Relaxed structures from a DFT study of HfCp2Me2 adsorbed on 4H-SiC(0001), with one OH on each top Si atom

They can include metastable forms and reference structures, such as a clean host or a free molecule. Learned potentials proposed many of the starting structures, and made any amorphous part.

A slab (C60H40HfO12Si48), relaxed in r2SCAN+rVV10 with the first 36 atoms held:
161
Lattice="10.6518 0 0 -5.3259 9.2248 0 0 0 32" pbc="T T F"
H 0 0 5
H 5.326 0 5
H 2.663 1.538 5
H 7.989 1.538 5
H 0 3.075 5
H 5.326 3.075 5
H -2.663 4.613 5
H 2.663 4.613 5
H 0 6.15 5
H 5.326 6.15 5
H -2.663 7.688 5
H 2.663 7.688 5
C 0 0 6.098
C 5.326 0 6.098
C 2.663 1.537 6.098
C 7.989 1.537 6.098
C 0 3.075 6.098
C 5.326 3.075 6.098
C -2.663 4.612 6.098
C 2.663 4.612 6.098
C 0 6.15 6.098
C 5.326 6.15 6.098
C -2.663 7.687 6.098
C 2.663 7.687 6.098
Si 3.551 0 6.729
Si 8.877 0 6.729
Si 0.888 1.537 6.729
Si 6.213 1.537 6.729
Si -1.775 3.075 6.729
Si 3.551 3.075 6.729
Si 0.888 4.612 6.729
Si 6.213 4.612 6.729
Si -1.775 6.15 6.729
Si 3.551 6.15 6.729
Si -4.438 7.687 6.729
Si 0.888 7.687 6.729
C 3.551 0.001 8.617
C 8.877 0.001 8.617
C 0.888 1.536 8.617
C 6.214 1.536 8.617
C -1.775 3.076 8.617
C 3.551 3.076 8.617
C 0.888 4.611 8.617
C 6.214 4.611 8.617
C -1.775 6.151 8.617
C 3.551 6.151 8.617
C -4.438 7.686 8.617
C 0.888 7.686 8.617
Si 2.664 1.539 9.246
Si 7.989 1.539 9.246
Si 0 3.073 9.246
Si 5.326 3.073 9.246
Si -2.663 4.614 9.246
Si 2.663 4.614 9.246
Si 0 6.148 9.246
Si 5.326 6.148 9.246
Si -2.663 7.689 9.247
Si 2.664 7.689 9.246
Si -5.325 9.223 9.247
Si 0 9.223 9.246
C 2.664 1.541 11.129
C 7.99 1.542 11.129
C 0 3.07 11.129
C 5.326 3.07 11.13
C -2.662 4.616 11.129
C 2.664 4.617 11.129
C 0 6.146 11.13
C 5.326 6.145 11.129
C -2.663 7.692 11.131
C 2.664 7.692 11.129
C 0.001 9.22 11.13
C 5.327 9.22 11.13
Si 1.776 0.007 11.766
Si 7.103 0.006 11.764
Si 4.439 1.53 11.765
Si 9.765 1.53 11.764
Si 1.776 3.081 11.762
Si 7.102 3.081 11.765
Si -0.887 4.606 11.764
Si 4.439 4.606 11.764
Si -3.55 6.155 11.764
Si 1.775 6.157 11.763
Si -0.887 7.681 11.766
Si 4.439 7.68 11.765
C 1.782 0.017 13.66
C 7.109 0.017 13.653
C 4.445 1.519 13.657
C 9.771 1.52 13.656
C 1.782 3.092 13.651
C 7.107 3.091 13.657
C -0.882 4.596 13.657
C 4.443 4.595 13.656
C -3.546 6.164 13.654
C 1.78 6.169 13.654
C -0.883 7.671 13.659
C 4.445 7.669 13.658
Si 2.676 1.56 14.264
Si 8.002 1.556 14.266
Si 0.013 3.055 14.261
Si 5.339 3.055 14.264
Si -2.65 4.631 14.267
Si 2.673 4.634 14.259
Si 0.012 6.13 14.267
Si 5.339 6.128 14.269
Si -2.652 7.703 14.263
Si 2.676 7.708 14.265
Si -5.313 9.205 14.268
Si 0.015 9.204 14.265
O 8.111 1.629 15.914
O 2.775 1.66 15.913
O 0.131 2.98 15.907
O 5.439 2.986 15.912
O -2.541 4.699 15.915
O 2.763 4.719 15.907
O 0.123 6.061 15.916
O 5.463 6.059 15.916
O -2.562 7.767 15.912
O 2.782 7.781 15.913
O -5.219 9.123 15.92
O 0.146 9.131 15.91
H 7.317 1.994 16.333
H 1.994 2.079 16.308
H -0.664 2.638 16.346
H 4.62 2.673 16.328
H 7.31 5.048 16.337
H 2 5.17 16.301
H -0.673 5.704 16.339
H -3.398 8.046 16.317
H 1.992 8.164 16.328
H 4.625 8.76 16.319
H 4.683 5.697 16.365
H -0.618 8.75 16.367
H 3.15 0.131 17.888
H 0.819 1.201 18.145
H 1.245 3.849 18.095
H 3.895 3.958 18.066
H 5.373 1.599 18.151
C 3.698 0.286 18.804
C 4.871 1.065 18.942
C 0.843 1.86 19.002
C 1.05 3.258 18.976
C 4.024 3.953 19.153
H 5.101 3.969 19.354
H 3.597 4.895 19.518
C -1.954 8.988 20.082
Hf 3.017 2.232 20.188
C 5.256 1.038 20.298
C 0.982 3.736 20.304
H -2.788 8.341 20.308
C 0.641 1.477 20.354
H 1.135 4.757 20.617
H 0.44 0.477 20.707
H 6.091 1.57 20.729
C 4.336 0.23 21.002
C 0.719 2.639 21.153
H 4.353 0.03 22.062
H 0.624 2.679 22.226
C 3.495 2.877 22.28
H 4.579 2.936 22.425
H 3.076 3.869 22.479
H 3.11 2.211 23.06

A slab (C60H40HfO12Si48), relaxed in r2SCAN+rVV10 with the first 36 atoms held:
161
Lattice="10.6518 0 0 -5.3259 9.2248 0 0 0 32" pbc="T T F"
H 0 0 5
H 5.326 0 5
H 2.663 1.538 5
H 7.989 1.538 5
H 0 3.075 5
H 5.326 3.075 5
H -2.663 4.613 5
H 2.663 4.613 5
H 0 6.15 5
H 5.326 6.15 5
H -2.663 7.688 5
H 2.663 7.688 5
C 0 0 6.098
C 5.326 0 6.098
C 2.663 1.537 6.098
C 7.989 1.537 6.098
C 0 3.075 6.098
C 5.326 3.075 6.098
C -2.663 4.612 6.098
C 2.663 4.612 6.098
C 0 6.15 6.098
C 5.326 6.15 6.098
C -2.663 7.687 6.098
C 2.663 7.687 6.098
Si 3.551 0 6.729
Si 8.877 0 6.729
Si 0.888 1.537 6.729
Si 6.213 1.537 6.729
Si -1.775 3.075 6.729
Si 3.551 3.075 6.729
Si 0.888 4.612 6.729
Si 6.213 4.612 6.729
Si -1.775 6.15 6.729
Si 3.551 6.15 6.729
Si -4.438 7.687 6.729
Si 0.888 7.687 6.729
C 3.551 0.001 8.617
C 8.877 0.001 8.617
C 0.888 1.536 8.617
C 6.214 1.536 8.617
C -1.775 3.076 8.617
C 3.551 3.076 8.617
C 0.888 4.611 8.617
C 6.214 4.611 8.617
C -1.775 6.151 8.617
C 3.551 6.151 8.617
C -4.438 7.686 8.617
C 0.888 7.686 8.617
Si 2.663 1.539 9.246
Si 7.989 1.539 9.245
Si 0 3.073 9.246
Si 5.326 3.073 9.246
Si -2.663 4.614 9.246
Si 2.663 4.614 9.247
Si 0.001 6.148 9.247
Si 5.327 6.148 9.246
Si -2.662 7.689 9.246
Si 2.663 7.688 9.246
Si -5.326 9.223 9.246
Si 0 9.223 9.246
C 2.664 1.542 11.128
C 7.989 1.542 11.129
C 0 3.07 11.129
C 5.327 3.071 11.129
C -2.663 4.618 11.13
C 2.663 4.617 11.131
C 0.001 6.145 11.131
C 5.327 6.145 11.129
C -2.662 7.691 11.129
C 2.663 7.691 11.13
C 0 9.22 11.129
C 5.326 9.22 11.13
Si 1.777 0.006 11.763
Si 7.102 0.006 11.763
Si 4.439 1.532 11.764
Si 9.764 1.532 11.764
Si 1.776 3.081 11.764
Si 7.102 3.082 11.763
Si -0.887 4.606 11.765
Si 4.44 4.606 11.764
Si -3.551 6.157 11.766
Si 1.776 6.156 11.767
Si -0.887 7.681 11.765
Si 4.439 7.68 11.763
C 1.783 0.017 13.653
C 7.107 0.017 13.653
C 4.444 1.522 13.656
C 9.769 1.521 13.657
C 1.78 3.09 13.655
C 7.107 3.093 13.654
C -0.882 4.595 13.657
C 4.445 4.596 13.655
C -3.546 6.168 13.659
C 1.782 6.167 13.663
C -0.882 7.67 13.656
C 4.445 7.669 13.654
Si 2.676 1.556 14.267
Si 7.999 1.558 14.262
Si 0.013 3.055 14.266
Si 5.338 3.057 14.264
Si -2.651 4.633 14.264
Si 2.676 4.628 14.264
Si 0.011 6.13 14.268
Si 5.337 6.13 14.27
Si -2.651 7.708 14.268
Si 2.677 7.71 14.264
Si -5.312 9.205 14.257
Si 0.012 9.206 14.263
O 2.788 1.619 15.913
O 8.074 1.65 15.915
O 0.126 2.983 15.914
O 5.455 2.985 15.913
O -2.551 4.707 15.915
O 2.816 4.677 15.906
O 0.099 6.049 15.917
O 5.435 6.059 15.921
O -2.546 7.783 15.915
O 2.792 7.805 15.912
O -5.208 9.129 15.904
O 0.129 9.133 15.909
H 1.99 1.963 16.345
H 7.284 2.08 16.283
H -0.667 2.628 16.342
H 4.649 2.656 16.34
H 7.309 5.091 16.323
H -0.706 5.679 16.315
H 4.653 5.662 16.339
H -3.33 8.173 16.333
H 2 8.182 16.327
H 4.656 8.735 16.309
H -0.673 8.805 16.346
H 2.031 4.975 16.388
H 8.989 0.701 17.957
H 3.055 6.284 17.96
H 0.535 7.262 17.956
H 5.182 7.715 18.248
H 6.404 0.648 18.259
C 9.401 0.322 18.882
C 0.529 7.811 18.886
C 3.031 6.064 19.033
C 4.885 8.396 19.032
C 0.832 9.182 19.051
H 2.243 5.321 19.197
H 3.992 5.602 19.288
C 9.237 0.905 20.165
C 0.251 7.271 20.163
Hf 2.688 7.954 20.193
C 6.064 0.261 20.434
H 8.682 1.804 20.385
H 0.025 6.237 20.375
C 5.201 8.259 20.399
H 5.772 7.457 20.839
H 6.221 1.229 20.884
C 9.932 0.107 21.1
C 0.366 8.305 21.115
H 9.98 0.27 22.165
C 2.856 7.072 22.247
H 0.226 8.205 22.179
H 2.111 6.281 22.383
H 3.846 6.629 22.4
H 2.705 7.791 23.061

A slab (C60H40HfO12Si48), relaxed in r2SCAN+rVV10 with the first 36 atoms held:
161
Lattice="10.6518 0 0 -5.3259 9.2248 0 0 0 32" pbc="T T F"
H 0 0 5
H 5.326 0 5
H 2.663 1.538 5
H 7.989 1.538 5
H 0 3.075 5
H 5.326 3.075 5
H -2.663 4.613 5
H 2.663 4.613 5
H 0 6.15 5
H 5.326 6.15 5
H -2.663 7.688 5
H 2.663 7.688 5
C 0 0 6.098
C 5.326 0 6.098
C 2.663 1.537 6.098
C 7.989 1.537 6.098
C 0 3.075 6.098
C 5.326 3.075 6.098
C -2.663 4.612 6.098
C 2.663 4.612 6.098
C 0 6.15 6.098
C 5.326 6.15 6.098
C -2.663 7.687 6.098
C 2.663 7.687 6.098
Si 3.551 0 6.729
Si 8.877 0 6.729
Si 0.888 1.537 6.729
Si 6.213 1.537 6.729
Si -1.775 3.075 6.729
Si 3.551 3.075 6.729
Si 0.888 4.612 6.729
Si 6.213 4.612 6.729
Si -1.775 6.15 6.729
Si 3.551 6.15 6.729
Si -4.438 7.687 6.729
Si 0.888 7.687 6.729
C 3.551 0.001 8.617
C 8.877 0.001 8.617
C 0.888 1.536 8.617
C 6.214 1.536 8.617
C -1.775 3.076 8.617
C 3.551 3.076 8.616
C 0.888 4.611 8.617
C 6.214 4.611 8.617
C -1.775 6.151 8.617
C 3.551 6.151 8.617
C -4.438 7.686 8.617
C 0.888 7.686 8.617
Si 2.663 1.54 9.245
Si 7.989 1.539 9.246
Si 0 3.073 9.247
Si 5.326 3.073 9.245
Si -2.663 4.614 9.246
Si 2.663 4.614 9.246
Si 0 6.148 9.247
Si 5.326 6.149 9.246
Si -2.662 7.689 9.246
Si 2.663 7.689 9.246
Si -5.326 9.223 9.246
Si 0.001 9.223 9.246
C 2.663 1.543 11.128
C 7.989 1.542 11.129
C 0 3.071 11.13
C 5.327 3.07 11.128
C -2.662 4.617 11.13
C 2.663 4.617 11.128
C 0.001 6.145 11.13
C 5.326 6.146 11.129
C -2.662 7.692 11.129
C 2.664 7.692 11.129
C 0.001 9.219 11.13
C 5.326 9.221 11.129
Si 1.776 0.007 11.762
Si 7.102 0.006 11.765
Si 4.438 1.53 11.762
Si 9.764 1.532 11.764
Si 1.776 3.082 11.765
Si 7.102 3.081 11.763
Si -0.887 4.606 11.766
Si 4.439 4.605 11.761
Si -3.55 6.157 11.763
Si 1.777 6.156 11.764
Si -0.887 7.68 11.766
Si 4.439 7.681 11.765
C 1.781 0.019 13.651
C 7.108 0.016 13.658
C 4.444 1.519 13.652
C 9.769 1.522 13.656
C 1.781 3.093 13.658
C 7.107 3.091 13.655
C -0.883 4.595 13.659
C 4.445 4.594 13.651
C -3.545 6.169 13.655
C 1.783 6.166 13.654
C -0.881 7.668 13.66
C 4.444 7.671 13.658
Si 2.676 1.557 14.264
Si 8.002 1.557 14.265
Si 0.012 3.055 14.268
Si 5.338 3.053 14.258
Si -2.653 4.633 14.263
Si 2.677 4.633 14.265
Si 0.016 6.127 14.268
Si 5.338 6.129 14.26
Si -2.652 7.711 14.264
Si 2.676 7.706 14.269
Si -5.313 9.207 14.263
Si 0.013 9.205 14.266
O 2.793 1.627 15.912
O 8.104 1.635 15.915
O 0.11 2.986 15.916
O 5.432 2.965 15.907
O -2.572 4.718 15.913
O 2.797 4.708 15.913
O 0.148 6.048 15.913
O 5.437 6.038 15.909
O -2.557 7.797 15.912
O 2.781 7.776 15.916
O 0.12 9.134 15.915
O -5.186 9.15 15.907
H 1.995 1.97 16.344
H 7.289 1.968 16.322
H -0.672 2.584 16.326
H 4.628 2.601 16.313
H 2.001 5.066 16.337
H 7.296 5.14 16.302
H 4.633 5.665 16.308
H 1.978 8.123 16.334
H -3.338 8.197 16.332
H -0.684 8.789 16.332
H -0.606 5.636 16.36
H 4.694 8.787 16.366
H -1.858 6.708 17.805
H 6.102 7.425 17.938
H 5.897 3.978 17.971
H -2.035 4.082 18.323
H 4.154 5.913 18.642
C -1.694 6.235 18.762
C 5.59 4.238 18.974
C -1.81 4.855 19.043
C -4.368 7.711 18.98
H -3.633 8.522 18.979
C 4.659 5.246 19.324
H 5.337 8.114 19.361
C -1.402 6.903 19.974
H -1.296 7.97 20.098
H 6.72 2.795 20.24
C 6.015 3.608 20.171
Hf 6.92 5.942 20.208
C -1.594 4.673 20.433
C 4.531 5.254 20.727
H -1.606 3.732 20.962
C -1.33 5.94 21.002
C 5.369 4.243 21.253
H 3.92 5.93 21.304
H -1.14 6.139 22.045
C -3.897 6.912 22.221
H 5.504 4.013 22.299
H -3.238 7.785 22.282
H 5.732 7.256 22.407
H 7.022 6.256 23.057

A slab (C60H40HfO12Si48), relaxed in r2SCAN+rVV10 with the first 36 atoms held:
161
Lattice="10.6518 0 0 -5.3259 9.2248 0 0 0 32" pbc="T T F"
H 0 0 5
H 5.326 0 5
H 2.663 1.538 5
H 7.989 1.538 5
H 0 3.075 5
H 5.326 3.075 5
H -2.663 4.613 5
H 2.663 4.613 5
H 0 6.15 5
H 5.326 6.15 5
H -2.663 7.688 5
H 2.663 7.688 5
C 0 0 6.098
C 5.326 0 6.098
C 2.663 1.537 6.098
C 7.989 1.537 6.098
C 0 3.075 6.098
C 5.326 3.075 6.098
C -2.663 4.612 6.098
C 2.663 4.612 6.098
C 0 6.15 6.098
C 5.326 6.15 6.098
C -2.663 7.687 6.098
C 2.663 7.687 6.098
Si 3.551 0 6.729
Si 8.877 0 6.729
Si 0.888 1.537 6.729
Si 6.213 1.537 6.729
Si -1.775 3.075 6.729
Si 3.551 3.075 6.729
Si 0.888 4.612 6.729
Si 6.213 4.612 6.729
Si -1.775 6.15 6.729
Si 3.551 6.15 6.729
Si -4.438 7.687 6.729
Si 0.888 7.687 6.729
C 3.551 0.001 8.617
C 8.877 0.002 8.617
C 0.888 1.536 8.617
C 6.214 1.537 8.617
C -1.775 3.076 8.617
C 3.551 3.076 8.617
C 0.888 4.612 8.616
C 6.213 4.611 8.617
C -1.776 6.151 8.617
C 3.551 6.152 8.617
C -4.438 7.686 8.617
C 0.888 7.687 8.617
Si 5.326 -0.001 9.246
Si 2.663 1.538 9.247
Si 7.989 1.539 9.246
Si 0 3.074 9.245
Si 5.326 3.073 9.247
Si -2.663 4.614 9.246
Si 2.663 4.614 9.246
Si 0 6.149 9.245
Si 5.326 6.149 9.246
Si -2.663 7.689 9.247
Si 2.663 7.69 9.246
Si -5.325 9.223 9.247
C 2.663 1.541 11.132
C 7.989 1.542 11.129
C 0 3.071 11.128
C 5.326 3.07 11.13
C -2.663 4.617 11.129
C 2.664 4.618 11.128
C 0 6.146 11.127
C 5.326 6.146 11.129
C -2.663 7.692 11.131
C 2.663 7.693 11.129
C 0 9.222 11.13
C 5.327 9.22 11.13
Si 1.775 0.006 11.769
Si 7.101 0.007 11.765
Si 4.439 1.532 11.768
Si 9.764 1.531 11.763
Si 1.776 3.082 11.762
Si 7.101 3.081 11.764
Si -0.888 4.608 11.761
Si 4.439 4.607 11.764
Si -3.551 6.156 11.765
Si 1.775 6.157 11.762
Si -0.886 7.682 11.763
Si 4.438 7.681 11.765
C 1.78 0.015 13.665
C 7.107 0.019 13.657
C 4.443 1.522 13.662
C 9.77 1.522 13.654
C 1.781 3.093 13.651
C 7.107 3.091 13.655
C -0.883 4.598 13.652
C 4.444 4.596 13.656
C -3.546 6.165 13.656
C 1.78 6.169 13.653
C -0.88 7.672 13.652
C 4.443 7.67 13.656
Si 2.673 1.56 14.268
Si 8.002 1.558 14.267
Si 0.012 3.058 14.255
Si 5.339 3.058 14.267
Si -2.65 4.63 14.265
Si 2.674 4.635 14.258
Si 0.012 6.132 14.263
Si 5.338 6.131 14.268
Si -2.647 7.702 14.263
Si 2.674 7.708 14.263
Si 0.012 9.205 14.269
Si 5.335 9.206 14.269
O 2.761 1.65 15.914
O 8.105 1.633 15.915
O 0.116 2.986 15.903
O 5.468 3.002 15.914
O -2.531 4.692 15.912
O 2.779 4.718 15.904
O 0.122 6.059 15.913
O 5.453 6.065 15.916
O -2.496 7.748 15.907
O 2.775 7.782 15.914
O -5.25 9.126 15.921
O 0.116 9.12 15.917
H 1.969 2.039 16.32
H 7.312 2.009 16.329
H -0.71 2.692 16.32
H 7.316 5.012 16.347
H 2.002 5.125 16.318
H -0.691 5.738 16.334
H 4.665 5.7 16.349
H 1.978 8.157 16.322
H -0.662 8.707 16.326
H 4.596 8.732 16.295
H 4.657 2.738 16.372
H -3.297 7.993 16.39
H 1.41 0.059 17.931
H 3.942 0.927 18.036
H 3.241 3.495 18.044
H 0.61 4.074 18.115
H -0.467 1.621 18.267
C 2.046 0.059 18.805
C 3.384 0.513 18.861
C 0.293 3.579 19.02
C -0.266 2.283 19.096
C 3.356 3.5 19.133
H 4.399 3.246 19.352
H 3.189 4.535 19.454
C -3.648 8.854 20.107
C 3.833 0.382 20.192
Hf 1.965 2.103 20.207
C 0.392 4.09 20.333
H -4.602 8.436 20.39
C -0.514 1.997 20.464
H 4.798 0.688 20.567
H 0.811 5.046 20.609
H 9.702 1.091 20.855
C -2.541 9.054 20.96
C -0.114 3.12 21.223
H -2.509 8.847 22.018
C 2.653 2.582 22.286
H -0.163 3.207 22.297
H 3.718 2.352 22.398
H 2.516 3.648 22.496
H 2.127 2.035 23.077
